Relaxed structures from a DFT study of gaseous SnH(NH2)2; name: diamidohydridotin

They can include metastable forms and fragments. An ion may have rearranged or come apart. Learned potentials proposed many of the starting structures.

The neutral form of SnH(NH2)2 (5 H, 2 N and 1 Sn atoms, doublet), relaxed in ωB97X-D3(BJ):
8
pbc="F F F"
Sn -0.69 -0.469 0.435
H -2.273 -0.143 -0.188
N 0.133 1.364 0.737
H 0.995 1.382 1.267
H -0.492 2.055 1.133
N 0.446 -1.179 -1.101
H 0.486 -2.186 -1.19
H 1.395 -0.824 -1.093

The cation of SnH(NH2)2 (5 H, 2 N and 1 Sn atoms, charge +1, singlet), relaxed in ωB97X-D3(BJ):
8
pbc="F F F"
Sn -0.702 -0.101 -0.041
H -2.347 -0.34 -0.135
N 0.072 1.376 0.915
H 1.065 1.537 0.982
H -0.484 2.065 1.397
N 0.559 -1.285 -0.877
H 0.277 -2.09 -1.416
H 1.559 -1.162 -0.825

The anion of SnH(NH2)2 (5 H, 2 N and 1 Sn atoms, charge -1, singlet), relaxed in ωB97X-D3(BJ):
8
pbc="F F F"
Sn -0.621 -0.693 0.93
H -2.145 -0.083 0.198
N 0.197 1.287 1.034
H 0.139 1.767 0.14
H 1.183 1.253 1.275
N 0.108 -1.338 -0.98
H 1.09 -1.592 -0.918
H 0.049 -0.601 -1.678
